Relaxed structures: P42/m PdS(110) on P42/mnm TiO2(110)

1 cell of PdS(110) on 3 of TiO2(110), with [001] along [1-10]; the film is strained by −1.9% and −2.7% in the plane and +2.7% along its normal. The learned potential PET-MAD placed the film on the substrate, for up to three pairs of terminations. DFT then relaxed up to 6 Å on each side of the interface, with the rest of the substrate held and the rest of the film rigid, and the same atoms of each slab alone.

The interface (72 O, 40 Pd, 40 S and 36 Ti atoms), relaxed in r2SCAN+rVV10:
188
Lattice="0 6.4877 0 -8.8722 0 0 0 0 57.6" pbc="T T F"
O -8.862 6.484 6.955
O -5.905 6.484 6.955
O -2.947 6.484 6.955
Ti -7.375 0.003 8.017
Ti -4.418 0.003 8.017
Ti -1.461 0.003 8.017
O -7.389 2.026 8.083
O -4.431 2.026 8.083
O -1.474 2.026 8.083
O -7.388 4.46 8.088
O -4.43 4.46 8.088
O -1.473 4.46 8.088
Ti -8.869 3.245 8.41
Ti -5.911 3.245 8.41
Ti -2.954 3.245 8.41
O -5.915 0.003 9.493
O -2.957 0.003 9.493
O 0 0.003 9.493
O -5.915 3.242 10.207
O -2.957 3.242 10.207
O 0 3.242 10.207
Ti -8.861 6.487 11.345
Ti -5.903 6.487 11.345
Ti -2.946 6.487 11.345
O -7.394 1.298 11.454
O -4.436 1.298 11.454
O -1.479 1.298 11.454
O -7.394 5.187 11.454
O -4.437 5.187 11.454
O -1.48 5.187 11.454
Ti -7.394 3.243 11.566
Ti -4.437 3.243 11.566
Ti -1.479 3.243 11.566
O -5.915 3.244 12.742
O -2.957 3.244 12.742
O 0 3.244 12.742
O -5.915 0 13.446
O -2.957 0 13.446
O 0 0 13.446
Ti -7.394 0 14.716
Ti -4.436 0 14.716
Ti -1.479 0 14.716
O -7.394 1.974 14.716
O -4.436 1.974 14.716
O -1.479 1.974 14.716
Ti -5.915 3.244 14.716
Ti -2.957 3.244 14.716
Ti 0 3.244 14.716
O -7.394 4.514 14.716
O -4.436 4.514 14.716
O -1.479 4.514 14.716
O -5.915 0 15.985
O -2.957 0 15.985
O 0 0 15.985
O -5.915 3.244 16.689
O -2.957 3.244 16.689
O 0 3.244 16.689
Ti -5.915 0 17.959
Ti -2.957 0 17.959
Ti 0 0 17.959
O -7.394 1.27 17.959
O -4.436 1.27 17.959
O -1.479 1.27 17.959
Ti -7.394 3.244 17.959
Ti -4.436 3.244 17.959
Ti -1.479 3.244 17.959
O -7.394 5.218 17.959
O -4.436 5.218 17.959
O -1.479 5.218 17.959
O -5.915 3.244 19.229
O -2.957 3.244 19.229
O 0 3.244 19.229
O -5.915 0 19.933
O -2.957 0 19.933
O 0 0 19.933
Ti -7.393 0.026 21.064
Ti -4.389 0.027 21.198
Ti -1.525 0.029 21.201
O -7.393 1.966 21.191
O -4.441 1.965 21.212
O -1.471 1.965 21.22
Ti -8.866 3.264 21.192
Ti -5.922 3.261 21.222
O -7.388 4.524 21.197
O -4.445 4.522 21.214
O -1.469 4.524 21.217
Ti -2.964 3.267 21.268
O -8.843 -0.001 22.47
O -5.931 0.007 22.479
O -2.963 6.484 22.502
O -8.821 3.248 23.163
O -5.935 3.232 23.19
O -2.973 3.25 23.183
Ti -0.003 0.015 24.263
Ti -5.925 6.486 24.271
Ti -1.371 3.243 24.36
O -1.46 1.254 24.481
Ti -4.573 3.228 24.477
O -4.467 5.239 24.544
O -1.445 5.242 24.503
Ti -2.964 6.46 24.532
O -7.393 1.228 24.615
O -4.454 1.231 24.591
O -7.393 5.262 24.613
Ti -7.409 3.25 24.695
O -5.887 3.247 25.729
O -0.066 3.235 25.676
O -2.948 3.253 25.721
S -2.769 6.366 27.028
S -2.786 3.084 27.324
Pd -1.122 1.505 27.701
Pd -1.497 4.745 28.224
Pd -3.822 1.391 28.529
S -0.063 6.394 28.985
S -0.14 3.052 29.096
Pd -6.775 3.146 29.687
Pd -6.747 6.169 29.669
S -4.552 2.905 30.125
S -4.526 6.336 30.101
Pd -1.028 1.414 30.593
Pd -3.176 4.627 30.87
Pd -4.464 1.375 31.906
Pd -0.04 4.631 31.917
S -7.174 6.124 31.938
S -1.753 6.159 31.948
S -7.182 3.13 31.953
S -1.765 3.111 31.974
Pd -5.737 4.624 32.993
Pd -7.82 1.377 33.27
S -4.448 2.852 33.73
S -4.451 6.393 33.729
Pd -2.191 2.984 34.272
Pd -2.193 6.254 34.27
S -8.805 2.847 34.805
S -8.805 6.384 34.804
Pd -5.435 1.376 35.269
Pd -7.549 4.615 35.584
Pd -8.849 1.374 36.609
S -2.688 3.107 36.57
Pd -4.41 4.621 36.611
S -2.691 6.14 36.566
S -6.128 3.102 36.657
S -6.133 6.133 36.655
Pd -1.272 4.625 37.643
Pd -3.384 1.377 37.953
S -0.012 2.852 38.414
S -0.015 6.393 38.413
Pd -6.627 2.984 38.956
Pd -6.629 6.254 38.953
S -4.369 2.847 39.489
S -4.369 6.384 39.487
Pd -0.999 1.376 39.952
Pd -3.113 4.615 40.268
S -7.127 6.14 41.25
Pd -4.412 1.374 41.292
S -7.124 3.107 41.254
S -1.692 3.102 41.34
Pd -8.846 4.621 41.294
S -1.697 6.133 41.338
Pd -5.708 4.625 42.326
Pd -7.82 1.377 42.637
S -4.448 2.852 43.098
S -4.451 6.393 43.096
Pd -2.191 2.984 43.639
Pd -2.193 6.254 43.637
S -8.805 2.847 44.172
S -8.805 6.384 44.171
Pd -5.435 1.376 44.636
Pd -7.549 4.615 44.952
Pd -8.806 1.37 45.965
S -6.069 3.117 45.971
S -2.664 3.071 45.961
Pd -4.356 4.619 45.989
S -6.072 6.121 45.971
S -2.661 6.166 45.958
Pd -1.198 4.616 46.911
Pd -3.33 1.372 47.441
S -8.728 2.922 47.791
S -8.726 6.307 47.794
Pd -6.475 3.098 48.236
Pd -6.474 6.123 48.238
S -4.329 2.867 48.961
S -4.329 6.368 48.961
Pd -0.86 1.372 49.266
Pd -2.996 4.618 49.633
Pd -0.223 4.612 49.56
S -1.494 3.078 50.69
S -1.487 6.149 50.691

The strained slab of P42/m PdS(110) alone (40 Pd and 40 S atoms), relaxed in r2SCAN+rVV10:
80
Lattice="0 6.4877 0 -8.8722 0 0 0 0 38.4" pbc="T T F"
S -2.659 2.969 7.427
S -2.659 6.315 7.427
Pd -1.007 1.398 7.901
Pd -1.529 4.642 8.624
Pd -3.694 1.399 8.839
S -0.102 2.95 9.377
S -0.102 6.333 9.376
Pd -6.739 3.114 9.979
Pd -6.738 6.171 9.978
S -4.511 2.916 10.405
S -4.511 6.37 10.406
Pd -1.024 1.398 10.903
Pd -3.198 4.642 11.179
Pd -4.449 1.4 12.191
S -7.163 3.156 12.232
Pd -0.031 4.642 12.223
S -7.163 6.129 12.23
S -1.753 3.128 12.261
S -1.753 6.155 12.26
Pd -5.714 4.643 13.283
Pd -7.81 1.398 13.559
S -4.438 2.874 14.02
S -4.441 6.415 14.018
Pd -2.181 3.006 14.561
Pd -2.183 6.275 14.559
S -8.795 2.868 15.095
S -8.795 6.405 15.093
Pd -5.425 1.397 15.558
Pd -7.539 4.637 15.874
Pd -8.838 1.396 16.898
S -6.118 3.124 16.946
S -2.678 3.128 16.86
Pd -4.399 4.642 16.9
S -6.123 6.155 16.944
S -2.68 6.162 16.856
Pd -1.262 4.646 17.932
Pd -3.374 1.398 18.243
S -0.002 2.874 18.703
S -0.005 6.415 18.702
Pd -6.617 3.006 19.245
Pd -6.619 6.275 19.243
S -4.359 2.868 19.778
S -4.359 6.405 19.777
Pd -0.989 1.397 20.242
Pd -3.103 4.637 20.558
S -7.114 3.128 21.543
S -7.116 6.162 21.539
Pd -4.402 1.396 21.582
S -1.682 3.124 21.63
Pd -8.836 4.642 21.584
S -1.686 6.155 21.628
Pd -5.698 4.646 22.616
Pd -7.81 1.398 22.926
S -4.438 2.874 23.387
S -4.441 6.415 23.386
Pd -2.181 3.006 23.929
Pd -2.183 6.275 23.926
S -8.795 2.868 24.462
S -8.795 6.405 24.46
Pd -5.425 1.397 24.926
Pd -7.539 4.637 25.241
S -2.651 6.187 26.248
Pd -8.796 1.391 26.255
S -6.059 3.139 26.261
S -2.653 3.092 26.25
Pd -4.346 4.641 26.278
S -6.062 6.143 26.261
Pd -1.188 4.638 27.201
Pd -3.32 1.394 27.731
S -8.718 2.943 28.081
S -8.716 6.328 28.084
Pd -6.465 3.12 28.526
Pd -6.464 6.145 28.527
S -4.319 2.888 29.25
S -4.318 6.39 29.251
Pd -0.85 1.393 29.555
Pd -0.213 4.633 29.85
Pd -2.986 4.64 29.923
S -1.484 3.099 30.979
S -1.477 6.171 30.981
